Relaxed structures: P63/mmc Nb4AlC3(0001) on Fm-3m Au(111)

13 cells of Nb4AlC3(0001) on 16 of Au(111), with [2-750] along [10-1]; the film is strained by +2.9% and +2.9% in the plane and −2.2% along its normal. The learned potential PET-MAD placed the film on the substrate, for up to three pairs of terminations. DFT then relaxed up to 6 Å on each side of the interface, with the rest of the substrate held and the rest of the film rigid, and the same atoms of each slab alone.

The interface (13 Al, 80 Au, 39 C and 52 Nb atoms), relaxed in r2SCAN+rVV10:
184
Lattice="11.6294 0 0 -5.8147 10.0714 0 0 0 35.84" pbc="T T F"
Au 0.001 1.676 7.13
Au 2.909 1.676 7.13
Au 5.816 1.676 7.13
Au 8.724 1.676 7.13
Au -1.452 4.194 7.13
Au 1.455 4.194 7.13
Au 4.362 4.194 7.13
Au 7.27 4.194 7.13
Au -2.906 6.712 7.13
Au 0.001 6.712 7.13
Au 2.909 6.712 7.13
Au 5.816 6.712 7.13
Au -4.359 9.229 7.13
Au -1.452 9.229 7.13
Au 1.455 9.229 7.13
Au 4.362 9.229 7.13
Au 1.454 2.514 9.558
Au 4.361 2.514 9.558
Au 7.269 2.514 9.558
Au 10.176 2.514 9.558
Au 0 5.032 9.558
Au 2.907 5.032 9.558
Au 5.815 5.032 9.558
Au 8.722 5.032 9.558
Au -1.454 7.55 9.558
Au 1.454 7.55 9.558
Au 4.361 7.55 9.558
Au 7.269 7.55 9.558
Au -2.907 10.067 9.558
Au 0 10.067 9.558
Au 2.908 10.067 9.558
Au 5.815 10.067 9.558
Au 1.454 0.839 11.929
Au 4.361 0.839 11.929
Au 7.268 0.839 11.929
Au 10.176 0.839 11.929
Au 0 3.357 11.929
Au 2.907 3.357 11.929
Au 5.815 3.357 11.929
Au 8.722 3.357 11.929
Au -1.454 5.875 11.929
Au 1.454 5.875 11.929
Au 4.361 5.875 11.929
Au 7.268 5.875 11.929
Au -2.907 8.393 11.929
Au 0 8.393 11.929
Au 2.907 8.393 11.929
Au 5.815 8.393 11.929
Au 8.607 1.646 14.222
Au -1.401 4.17 14.208
Au -2.863 6.809 14.231
Au 2.936 1.643 14.308
Au -0.051 1.66 14.3
Au 5.796 1.698 14.318
Au 1.553 4.111 14.274
Au 4.44 4.213 14.325
Au 7.298 4.29 14.272
Au 0.075 6.627 14.3
Au 2.967 6.668 14.313
Au 5.843 6.81 14.297
Au -1.423 9.228 14.327
Au 1.418 9.159 14.333
Au 4.301 9.231 14.302
Au -4.38 9.291 14.365
Au -2.556 5.257 16.522
Au 9.741 2.511 16.574
Au 8.505 0.015 16.75
Au 11.348 0.03 16.748
Au 1.446 2.114 16.727
Au 7.038 2.938 16.723
Au 0.171 4.511 16.678
Au 3.004 4.91 16.746
Au 5.936 5.401 16.737
Au -1.041 7.541 16.736
Au -4.09 7.654 16.742
Au 5.842 0.156 16.759
Au 4.293 2.544 16.757
Au 1.628 7.325 16.758
Au 4.374 7.63 16.821
Au -2.736 9.974 16.796
Nb -0.855 2.503 19.045
Nb 1.293 0.181 19.069
Nb 4.389 0.974 19.091
Nb 7.56 1.692 19.063
Nb 2.17 3.345 19.066
Nb 5.261 4.048 19.065
Nb 8.33 4.795 19.05
Nb -0.082 5.732 19.052
Nb 3.065 6.42 19.094
Nb 6.153 7.164 19.084
Nb -2.358 7.962 19.078
Nb 0.828 8.736 19.061
Nb 3.996 9.472 19.095
C 8.91 3.018 20.13
C -1.902 6.118 20.138
C 11.127 0.717 20.2
C 2.606 1.512 20.183
C 5.763 2.25 20.175
C 0.38 3.864 20.164
C 3.511 4.609 20.216
C 6.612 5.36 20.195
C 1.278 6.928 20.208
C 4.396 7.689 20.242
C -4.125 8.457 20.216
C -0.974 9.23 20.182
C 2.183 9.986 20.212
Nb -1.416 4.33 21.432
Nb 6.189 0.456 21.473
Nb 9.331 1.238 21.462
Nb 0.829 2.016 21.474
Nb 3.951 2.783 21.475
Nb 7.083 3.541 21.469
Nb 1.699 5.11 21.469
Nb 4.853 5.871 21.482
Nb -3.659 6.643 21.466
Nb -0.538 7.437 21.474
Nb 2.596 8.207 21.482
Nb 5.747 8.987 21.486
Nb -2.767 9.756 21.48
C 1.267 0.211 22.801
C 4.398 0.976 22.798
C 7.533 1.75 22.795
C -0.968 2.534 22.791
C 2.161 3.305 22.798
C 5.3 4.068 22.797
C 8.425 4.844 22.789
C -0.084 5.624 22.792
C 3.054 6.397 22.807
C 6.189 7.174 22.806
C -2.317 7.946 22.796
C 0.81 8.72 22.798
C 3.949 9.505 22.805
Nb 11.106 0.722 24.096
Nb 2.607 1.497 24.096
Nb 5.738 2.271 24.096
Nb 8.869 3.046 24.096
Nb 0.371 3.821 24.096
Nb 3.502 4.596 24.096
Nb 6.633 5.37 24.096
Nb -1.866 6.145 24.096
Nb 1.266 6.92 24.096
Nb 4.396 7.694 24.096
Nb -4.102 8.469 24.096
Nb -0.971 9.244 24.096
Nb 2.16 10.019 24.096
C 6.185 0.463 25.379
C 9.316 1.238 25.379
C 0.817 2.012 25.379
C 3.948 2.787 25.379
C 7.079 3.562 25.379
C -1.419 4.337 25.379
C 1.712 5.111 25.379
C 4.843 5.886 25.379
C -3.656 6.661 25.379
C -0.525 7.435 25.379
C 2.606 8.21 25.379
C 5.738 8.985 25.379
C -2.761 9.759 25.379
Nb 1.264 0.206 26.516
Nb 4.395 0.981 26.516
Nb 7.526 1.755 26.516
Nb -0.972 2.53 26.516
Nb 2.159 3.305 26.516
Nb 5.29 4.079 26.516
Nb 8.421 4.854 26.516
Nb -0.078 5.629 26.516
Nb 3.053 6.404 26.516
Nb 6.184 7.178 26.516
Nb -2.314 7.953 26.516
Nb 0.817 8.728 26.516
Nb 3.948 9.502 26.516
Al 11.116 0.721 28.684
Al 2.618 1.495 28.684
Al 5.749 2.27 28.684
Al 8.88 3.045 28.684
Al 0.381 3.819 28.684
Al 3.513 4.594 28.684
Al 6.643 5.369 28.684
Al -1.855 6.144 28.684
Al 1.276 6.918 28.684
Al 4.407 7.693 28.684
Al -4.091 8.468 28.684
Al -0.96 9.242 28.684
Al 2.171 10.017 28.684

The strained slab of P63/mmc Nb4AlC3(0001) alone (13 Al, 39 C and 52 Nb atoms), relaxed in r2SCAN+rVV10:
104
Lattice="11.6294 0 0 -5.8147 10.0714 0 0 0 23.04" pbc="T T F"
Nb 1.269 0.195 6.714
Nb 4.4 0.97 6.714
Nb 7.531 1.745 6.714
Nb -0.967 2.519 6.714
Nb 2.164 3.294 6.714
Nb 5.295 4.069 6.714
Nb 8.426 4.844 6.714
Nb -0.073 5.618 6.714
Nb 3.058 6.393 6.714
Nb 6.189 7.168 6.714
Nb -2.309 7.942 6.714
Nb 0.822 8.717 6.714
Nb 3.953 9.492 6.714
C 11.109 0.713 7.799
C 2.611 1.487 7.799
C 5.742 2.262 7.799
C 8.873 3.037 7.799
C 0.374 3.811 7.799
C 3.505 4.586 7.799
C 6.636 5.361 7.799
C -1.862 6.136 7.799
C 1.269 6.91 7.799
C 4.4 7.685 7.799
C -4.099 8.46 7.799
C -0.968 9.235 7.799
C 2.163 10.009 7.799
Nb 6.189 0.457 9.108
Nb 9.32 1.231 9.108
Nb 0.822 2.006 9.108
Nb 3.953 2.781 9.108
Nb 7.084 3.556 9.108
Nb -1.415 4.33 9.108
Nb 1.716 5.105 9.108
Nb 4.847 5.88 9.108
Nb -3.651 6.654 9.108
Nb -0.52 7.429 9.108
Nb 2.611 8.204 9.108
Nb 5.742 8.979 9.108
Nb -2.757 9.753 9.108
C 1.267 0.198 10.429
C 4.398 0.973 10.429
C 7.529 1.748 10.429
C -0.97 2.522 10.429
C 2.161 3.297 10.429
C 5.292 4.072 10.429
C 8.423 4.847 10.429
C -0.075 5.621 10.429
C 3.056 6.396 10.429
C 6.187 7.171 10.429
C -2.311 7.946 10.429
C 0.82 8.72 10.429
C 3.951 9.495 10.429
Nb 11.106 0.717 11.723
Nb 2.607 1.492 11.723
Nb 5.738 2.267 11.723
Nb 8.869 3.041 11.723
Nb 0.371 3.816 11.723
Nb 3.502 4.591 11.723
Nb 6.633 5.365 11.723
Nb -1.866 6.14 11.723
Nb 1.265 6.915 11.723
Nb 4.396 7.689 11.723
Nb -4.102 8.464 11.723
Nb -0.971 9.239 11.723
Nb 2.16 10.014 11.723
C 6.185 0.458 13.005
C 9.316 1.233 13.005
C 0.817 2.007 13.005
C 3.948 2.782 13.005
C 7.079 3.557 13.005
C -1.419 4.332 13.005
C 1.712 5.106 13.005
C 4.843 5.881 13.005
C -3.656 6.656 13.005
C -0.525 7.43 13.005
C 2.606 8.205 13.005
C 5.737 8.98 13.005
C -2.761 9.755 13.005
Nb 1.264 0.201 14.143
Nb 4.395 0.976 14.143
Nb 7.526 1.75 14.143
Nb -0.972 2.525 14.143
Nb 2.159 3.3 14.143
Nb 5.29 4.074 14.143
Nb 8.421 4.849 14.143
Nb -0.078 5.624 14.143
Nb 3.053 6.399 14.143
Nb 6.184 7.173 14.143
Nb -2.314 7.948 14.143
Nb 0.817 8.723 14.143
Nb 3.948 9.498 14.143
Al 11.116 0.716 16.311
Al 2.618 1.49 16.311
Al 5.749 2.265 16.311
Al 8.88 3.04 16.311
Al 0.381 3.814 16.311
Al 3.512 4.589 16.311
Al 6.643 5.364 16.311
Al -1.855 6.139 16.311
Al 1.276 6.913 16.311
Al 4.407 7.688 16.311
Al -4.092 8.463 16.311
Al -0.961 9.238 16.311
Al 2.17 10.012 16.311

The interface (13 Al, 80 Au, 39 C and 52 Nb atoms), relaxed in r2SCAN+rVV10:
184
Lattice="11.6294 0 0 -5.8147 10.0714 0 0 0 34.56" pbc="T T F"
Au 0.001 1.676 6.634
Au 2.909 1.676 6.634
Au 5.816 1.676 6.634
Au 8.724 1.676 6.634
Au -1.452 4.194 6.634
Au 1.455 4.194 6.634
Au 4.362 4.194 6.634
Au 7.27 4.194 6.634
Au -2.906 6.712 6.634
Au 0.001 6.712 6.634
Au 2.909 6.712 6.634
Au 5.816 6.712 6.634
Au -4.359 9.229 6.634
Au -1.452 9.229 6.634
Au 1.455 9.229 6.634
Au 4.362 9.229 6.634
Au 1.454 2.514 9.062
Au 4.361 2.514 9.062
Au 7.269 2.514 9.062
Au 10.176 2.514 9.062
Au 0 5.032 9.062
Au 2.907 5.032 9.062
Au 5.815 5.032 9.062
Au 8.722 5.032 9.062
Au -1.454 7.55 9.062
Au 1.454 7.55 9.062
Au 4.361 7.55 9.062
Au 7.269 7.55 9.062
Au -2.907 10.067 9.062
Au 0 10.067 9.062
Au 2.908 10.067 9.062
Au 5.815 10.067 9.062
Au 1.454 0.839 11.433
Au 4.361 0.839 11.433
Au 7.268 0.839 11.433
Au 10.176 0.839 11.433
Au 0 3.357 11.433
Au 2.907 3.357 11.433
Au 5.815 3.357 11.433
Au 8.722 3.357 11.433
Au -1.454 5.875 11.433
Au 1.454 5.875 11.433
Au 4.361 5.875 11.433
Au 7.268 5.875 11.433
Au -2.907 8.393 11.433
Au 0 8.393 11.433
Au 2.907 8.393 11.433
Au 5.815 8.393 11.433
Au 5.82 1.675 13.73
Au 8.741 1.622 13.77
Au 0.013 1.655 13.797
Au 2.909 1.717 13.789
Au -1.416 4.167 13.778
Au 1.479 4.239 13.787
Au 4.417 4.241 13.776
Au 7.312 4.176 13.789
Au -2.936 6.724 13.797
Au -0.033 6.705 13.778
Au 2.943 6.739 13.795
Au -1.509 9.247 13.775
Au 1.429 9.213 13.782
Au 5.842 6.729 13.866
Au -4.382 9.245 13.862
Au 4.365 9.215 13.869
Au 5.682 0.004 16.162
Au 7.348 2.37 16.166
Au 10.157 2.437 16.195
Au 1.449 2.632 16.18
Au 4.465 2.631 16.161
Au -2.77 4.986 16.169
Au 3.004 5.03 16.2
Au 1.387 7.479 16.159
Au -1.48 7.616 16.193
Au 2.829 0.199 16.314
Au 0.021 5.04 16.297
Au 6.065 4.996 16.324
Au 2.793 9.882 16.322
Au 11.551 0.002 16.392
Au 4.418 7.45 16.4
Au -4.292 7.619 16.391
Al 6.9 0.388 18.323
Al 9.774 0.894 18.332
Al 4.16 1.383 18.325
Al 6.395 3.253 18.326
Al -1.353 3.906 18.321
Al 1.679 4.416 18.328
Al 4.529 5.496 18.33
Al -0.283 6.789 18.323
Al -2.642 8.708 18.325
Al 1.087 1.365 18.368
Al 7.93 5.919 18.364
Al 2.64 7.806 18.366
Al 5.83 8.39 18.41
Nb 8.957 2.462 20.528
Nb 3.583 4.002 20.528
Nb -0.88 8.65 20.523
Nb 11.221 0.131 20.573
Nb 2.699 0.862 20.575
Nb 5.823 1.68 20.56
Nb 0.464 3.219 20.552
Nb 6.68 4.791 20.575
Nb -1.793 5.552 20.551
Nb 1.356 6.343 20.55
Nb 4.464 7.13 20.573
Nb -4.028 7.847 20.571
Nb 2.278 9.456 20.574
C 4.493 0.378 21.73
C 7.623 1.178 21.73
C -0.903 1.947 21.712
C 2.25 2.702 21.706
C 5.364 3.488 21.733
C 8.499 4.268 21.708
C 0.012 5.037 21.71
C 3.145 5.791 21.714
C 6.252 6.588 21.741
C -2.206 7.374 21.713
C 0.915 8.144 21.706
C 4.048 8.929 21.743
C -4.453 9.665 21.741
Nb 9.414 0.657 23.005
Nb 0.903 1.428 23.001
Nb 4.036 2.196 22.993
Nb 7.172 2.974 22.994
Nb -1.334 3.747 22.995
Nb 1.805 4.516 22.994
Nb 4.925 5.298 23.005
Nb 8.072 6.075 23.001
Nb -0.426 6.851 22.994
Nb 2.697 7.614 23
Nb 5.829 8.395 23.008
Nb -2.664 9.16 23.002
Nb 0.462 9.942 22.992
C 11.195 0.133 24.314
C 2.697 0.908 24.314
C 5.828 1.683 24.314
C 8.959 2.457 24.314
C 0.461 3.232 24.314
C 3.592 4.007 24.314
C 6.723 4.781 24.314
C -1.776 5.556 24.314
C 1.355 6.331 24.314
C 4.486 7.106 24.314
C -4.012 7.88 24.314
C -0.881 8.655 24.314
C 2.25 9.43 24.314
Nb 4.486 0.395 25.587
Nb 7.617 1.169 25.587
Nb -0.881 1.944 25.587
Nb 2.25 2.719 25.587
Nb 5.381 3.494 25.587
Nb 8.512 4.268 25.587
Nb 0.013 5.043 25.587
Nb 3.144 5.818 25.587
Nb 6.275 6.593 25.587
Nb -2.223 7.367 25.587
Nb 0.908 8.142 25.587
Nb 4.039 8.917 25.587
Nb -4.46 9.691 25.587
C 9.406 0.651 26.919
C 0.907 1.426 26.919
C 4.038 2.201 26.919
C 7.169 2.975 26.919
C -1.329 3.75 26.919
C 1.802 4.525 26.919
C 4.933 5.3 26.919
C 8.064 6.074 26.919
C -0.435 6.849 26.919
C 2.696 7.624 26.919
C 5.827 8.398 26.919
C -2.671 9.173 26.919
C 0.46 9.948 26.919
Nb 11.195 0.134 27.993
Nb 2.697 0.909 27.993
Nb 5.828 1.684 27.993
Nb 8.959 2.458 27.993
Nb 0.46 3.233 27.993
Nb 3.591 4.008 27.993
Nb 6.723 4.783 27.993
Nb -1.776 5.557 27.993
Nb 1.355 6.332 27.993
Nb 4.486 7.107 27.993
Nb -4.012 7.881 27.993
Nb -0.881 8.656 27.993
Nb 2.25 9.431 27.993

The strained slab of P63/mmc Nb4AlC3(0001) alone (13 Al, 39 C and 52 Nb atoms), relaxed in r2SCAN+rVV10:
104
Lattice="11.6294 0 0 -5.8147 10.0714 0 0 0 23.04" pbc="T T F"
Al 9.403 0.644 6.712
Al 0.905 1.419 6.712
Al 4.036 2.193 6.712
Al 7.167 2.968 6.712
Al -1.332 3.743 6.712
Al 1.799 4.517 6.712
Al 4.93 5.292 6.712
Al 8.061 6.067 6.712
Al -0.437 6.841 6.712
Al 2.694 7.616 6.712
Al 5.825 8.391 6.712
Al -2.674 9.166 6.712
Al 0.457 9.94 6.712
Nb 11.187 0.129 8.876
Nb 2.688 0.904 8.876
Nb 5.819 1.678 8.876
Nb 8.95 2.453 8.876
Nb 0.452 3.228 8.876
Nb 3.583 4.003 8.876
Nb 6.714 4.777 8.876
Nb -1.785 5.552 8.876
Nb 1.346 6.327 8.876
Nb 4.477 7.101 8.876
Nb -4.021 7.876 8.876
Nb -0.89 8.651 8.876
Nb 2.241 9.425 8.876
C 4.478 0.387 10.051
C 7.609 1.161 10.051
C -0.889 1.936 10.051
C 2.242 2.711 10.051
C 5.373 3.486 10.051
C 8.504 4.26 10.051
C 0.005 5.035 10.051
C 3.136 5.81 10.051
C 6.267 6.585 10.051
C -2.231 7.359 10.051
C 0.9 8.134 10.051
C 4.031 8.909 10.051
C -4.468 9.683 10.051
Nb 9.395 0.652 11.327
Nb 0.896 1.426 11.327
Nb 4.027 2.201 11.327
Nb 7.158 2.976 11.327
Nb -1.34 3.751 11.327
Nb 1.791 4.525 11.327
Nb 4.922 5.3 11.327
Nb 8.053 6.075 11.327
Nb -0.446 6.849 11.327
Nb 2.685 7.624 11.327
Nb 5.816 8.399 11.327
Nb -2.682 9.174 11.327
Nb 0.449 9.948 11.327
C 11.187 0.131 12.633
C 2.689 0.906 12.633
C 5.82 1.681 12.633
C 8.951 2.455 12.633
C 0.452 3.23 12.633
C 3.583 4.005 12.633
C 6.714 4.779 12.633
C -1.784 5.554 12.633
C 1.347 6.329 12.633
C 4.478 7.104 12.633
C -4.021 7.878 12.633
C -0.89 8.653 12.633
C 2.241 9.428 12.633
Nb 4.478 0.393 13.906
Nb 7.609 1.167 13.906
Nb -0.89 1.942 13.906
Nb 2.241 2.717 13.906
Nb 5.372 3.492 13.906
Nb 8.503 4.266 13.906
Nb 0.005 5.041 13.906
Nb 3.136 5.816 13.906
Nb 6.267 6.591 13.906
Nb -2.231 7.365 13.906
Nb 0.9 8.14 13.906
Nb 4.031 8.915 13.906
Nb -4.468 9.69 13.906
C 9.397 0.649 15.238
C 0.899 1.424 15.238
C 4.03 2.199 15.238
C 7.161 2.974 15.238
C -1.337 3.748 15.238
C 1.794 4.523 15.238
C 4.925 5.298 15.238
C 8.056 6.072 15.238
C -0.443 6.847 15.238
C 2.688 7.622 15.238
C 5.819 8.396 15.238
C -2.679 9.171 15.238
C 0.452 9.946 15.238
Nb 11.187 0.132 16.312
Nb 2.689 0.907 16.312
Nb 5.82 1.682 16.312
Nb 8.951 2.457 16.312
Nb 0.452 3.231 16.312
Nb 3.583 4.006 16.312
Nb 6.714 4.781 16.312
Nb -1.784 5.555 16.312
Nb 1.347 6.33 16.312
Nb 4.478 7.105 16.312
Nb -4.021 7.88 16.312
Nb -0.89 8.654 16.312
Nb 2.241 9.429 16.312
